Relaxed surfaces of SnTl3Zr12 (Im-3m)

Miller indices refer to the conventional cell with roughly a = 9.0 Å. A slab's termination, or an adsorbate's site, needn't be the most stable one. Unless it was free, the lattice is the bulk crystal's, which may come from another functional.

A (111) slab (4 Sn, 12 Tl and 48 Zr atoms), relaxed in r2SCAN:
64
Lattice="12.6423 0 0 6.3211 10.9485 0 0 0 22.7573" pbc="T T F"
Sn 6.321 3.65 7.284
Tl 12.642 3.634 7.354
Tl 9.468 9.132 7.354
Tl 15.816 9.132 7.354
Zr 1.61 0.929 7.595
Zr 11.033 0.929 7.595
Zr 4.737 0.952 7.618
Zr 7.905 0.952 7.618
Zr 3.193 3.627 7.618
Zr 9.45 3.627 7.618
Zr 4.777 6.37 7.618
Zr 7.866 6.37 7.618
Zr 11.093 6.404 7.597
Zr 14.192 6.404 7.597
Zr 6.321 9.09 7.595
Zr 12.642 9.088 7.597
Tl 3.163 1.826 10.127
Zr 6.321 1.838 10.059
Tl 9.479 1.826 10.127
Zr 12.642 1.809 10.087
Zr 4.752 4.555 10.059
Zr 7.89 4.555 10.059
Zr 11.074 4.577 10.052
Zr 14.211 4.577 10.052
Tl 6.321 7.296 10.127
Zr 9.5 7.302 10.052
Sn 12.642 7.299 10.096
Zr 15.784 7.302 10.052
Zr 7.887 10.044 10.087
Zr 11.069 10.019 10.052
Zr 14.216 10.019 10.052
Zr 17.397 10.044 10.087
Tl 6.321 0.003 12.63
Tl 3.163 5.473 12.63
Tl 9.479 5.473 12.63
Sn 0 0 12.661
Zr 4.752 2.744 12.698
Zr 7.89 2.744 12.698
Zr 11.074 2.722 12.706
Zr 14.211 2.722 12.706
Zr 6.321 5.461 12.698
Zr 12.642 5.49 12.67
Zr 7.895 8.229 12.706
Zr 11.076 8.203 12.67
Zr 14.209 8.203 12.67
Zr 17.39 8.229 12.706
Zr 9.463 10.946 12.706
Zr 15.821 10.946 12.706
Zr 4.777 0.929 15.139
Zr 7.866 0.929 15.139
Zr 3.193 3.672 15.139
Zr 9.45 3.672 15.139
Zr 4.737 6.347 15.139
Zr 7.905 6.347 15.139
Zr 1.55 0.895 15.16
Zr 11.093 0.895 15.16
Zr 11.033 6.37 15.162
Zr 14.252 6.37 15.162
Zr 6.321 9.159 15.16
Zr 12.642 9.158 15.162
Tl 12.642 3.665 15.403
Tl 9.495 9.116 15.403
Tl 15.789 9.116 15.403
Sn 6.321 3.65 15.474

A (100) slab (3 Sn, 9 Tl and 36 Zr atoms), relaxed in r2SCAN with the first 16 atoms held:
48
Lattice="8.9394 0 0 0 8.9394 0 0 0 26.181" pbc="T T F"
Zr 2.228 0 11.983
Zr 6.711 0 11.983
Zr 0 2.228 11.983
Zr 4.47 2.242 11.97
Zr 2.242 4.47 11.97
Zr 6.698 4.47 11.97
Zr 0 6.711 11.983
Zr 4.47 6.698 11.97
Sn 0 0 14.211
Tl 4.47 0 14.211
Zr 2.228 2.228 14.211
Zr 6.711 2.228 14.211
Tl 0 4.47 14.211
Tl 4.47 4.47 14.211
Zr 2.228 6.711 14.211
Zr 6.711 6.711 14.211
Zr 2.231 0 7.545
Zr 6.708 0 7.545
Zr 0 2.231 7.545
Zr 0 6.708 7.545
Zr 4.47 2.238 7.563
Zr 2.238 4.47 7.563
Zr 6.702 4.47 7.563
Zr 4.47 6.702 7.563
Tl 0 0 9.722
Tl 4.47 0 9.729
Zr 2.253 2.253 9.7
Zr 6.686 2.253 9.7
Tl 0 4.47 9.729
Sn 4.47 4.47 9.716
Zr 2.253 6.686 9.7
Zr 6.686 6.686 9.7
Zr 2.21 0 16.465
Zr 6.729 0 16.465
Zr 0 2.21 16.465
Zr 4.47 2.252 16.464
Zr 2.252 4.47 16.464
Zr 6.687 4.47 16.464
Zr 0 6.729 16.465
Zr 4.47 6.687 16.464
Zr 2.279 2.279 18.635
Zr 6.66 2.279 18.635
Zr 2.279 6.66 18.635
Zr 6.66 6.66 18.635
Tl 4.47 0 18.714
Tl 0 4.47 18.714
Sn 4.47 4.47 18.731
Tl 0 0 18.77

A (211) slab (3 Sn, 9 Tl and 36 Zr atoms), relaxed in r2SCAN with the first 16 atoms held:
48
Lattice="7.7418 0 0 0 12.6423 0 0 0 25.0389" pbc="T T F"
Zr 7.734 1.576 11.15
Zr 7.734 11.067 11.15
Zr 0 4.746 11.16
Zr 0 7.897 11.16
Zr 2.588 0 12.059
Tl 2.581 3.161 12.065
Zr 2.573 6.321 12.07
Tl 2.581 9.482 12.065
Zr 5.161 1.576 12.969
Zr 5.169 4.746 12.98
Zr 5.169 7.897 12.98
Zr 5.161 11.067 12.969
Tl 0 0 13.889
Zr 0 3.17 13.889
Sn 0 6.321 13.889
Zr 0 9.472 13.889
Zr 5.222 1.538 7.722
Zr 5.224 4.775 7.716
Zr 5.224 7.867 7.716
Zr 5.222 11.104 7.722
Tl 0.063 3.164 8.252
Tl 0.063 9.478 8.252
Zr 7.649 6.321 8.444
Zr 7.621 0 8.47
Zr 2.576 4.738 9.345
Zr 2.576 7.905 9.345
Zr 2.595 1.576 9.351
Zr 2.595 11.066 9.351
Sn 5.158 0 10.292
Zr 5.148 3.14 10.269
Tl 5.153 6.321 10.296
Zr 5.148 9.502 10.269
Zr 2.598 1.589 14.767
Zr 2.601 4.734 14.767
Zr 2.601 7.908 14.767
Zr 2.598 11.053 14.767
Zr 5.192 6.321 15.702
Zr 5.099 0 15.828
Tl 5.179 3.155 15.857
Tl 5.179 9.488 15.857
Zr 0.006 4.723 16.538
Zr 0.006 7.919 16.538
Zr 0.005 1.555 16.561
Zr 0.005 11.087 16.561
Zr 2.58 3.093 17.315
Zr 2.58 9.549 17.315
Sn 2.485 0 17.521
Tl 2.446 6.321 17.508

A (411) slab (5 Sn, 15 Tl and 60 Zr atoms), relaxed in r2SCAN with the first 32 atoms held:
80
Lattice="12.6423 0 0 -6.3211 13.4091 0 0 0 26.0667" pbc="T T F"
Zr -1.576 3.727 11.195
Zr 1.576 3.727 11.195
Zr 4.746 3.731 11.183
Zr 7.897 3.731 11.183
Zr -3.151 11.919 11.714
Sn 0 11.919 11.714
Zr 3.151 11.919 11.714
Tl 6.321 11.919 11.714
Zr -1.576 6.698 12.246
Zr 1.576 6.698 12.246
Zr 4.746 6.702 12.233
Zr 7.897 6.702 12.233
Zr 0 1.499 12.771
Tl 3.161 1.49 12.768
Zr 6.321 1.481 12.764
Tl 9.482 1.49 12.768
Zr -1.576 9.691 13.29
Zr 1.576 9.691 13.29
Zr 4.746 9.687 13.302
Zr 7.897 9.687 13.302
Sn 0 4.47 13.821
Zr 3.151 4.47 13.821
Tl 6.321 4.47 13.821
Zr 9.491 4.47 13.821
Zr -1.576 12.662 14.34
Zr 1.576 12.662 14.34
Zr -4.746 12.657 14.353
Zr 4.746 12.657 14.353
Tl -3.161 7.45 14.875
Zr 0 7.441 14.871
Tl 3.161 7.45 14.875
Zr 6.321 7.458 14.878
Tl 0 13.318 7.593
Sn 6.321 13.374 7.565
Zr 3.079 0.142 7.744
Zr 9.564 0.142 7.744
Tl 3.163 3.04 8.486
Tl 9.479 3.04 8.486
Zr 0 2.921 8.557
Zr 6.321 3.102 8.647
Zr -4.759 11.215 9.129
Zr -1.595 11.204 9.147
Zr 1.595 11.204 9.147
Zr 4.759 11.215 9.129
Tl 0 5.934 9.554
Zr 3.212 5.906 9.629
Zr 9.43 5.906 9.629
Sn 6.321 5.957 9.594
Zr 1.565 0.758 10.173
Zr 4.765 0.752 10.157
Zr 7.877 0.752 10.157
Zr 11.077 0.758 10.173
Tl -3.165 8.881 10.496
Tl 3.165 8.881 10.496
Zr 6.321 8.861 10.606
Zr 0 8.916 10.652
Zr 1.574 2.246 15.374
Zr 4.738 2.227 15.386
Zr 7.904 2.227 15.386
Zr 11.068 2.246 15.374
Zr -3.184 10.404 15.898
Tl 0 10.393 15.858
Zr 3.184 10.404 15.898
Sn 6.321 10.405 15.859
Zr -1.564 5.247 16.373
Zr 1.564 5.247 16.373
Zr 4.753 5.243 16.393
Zr 7.889 5.243 16.393
Zr 6.321 13.261 16.947
Zr 0 13.279 16.968
Tl 3.167 0.097 17.125
Tl 9.475 0.097 17.125
Zr -1.582 8.185 17.426
Zr 1.582 8.185 17.426
Zr 4.746 8.196 17.402
Zr 7.896 8.196 17.402
Zr -4.778 11.132 18.318
Zr -1.554 11.128 18.33
Zr 1.554 11.128 18.33
Zr 4.778 11.132 18.318
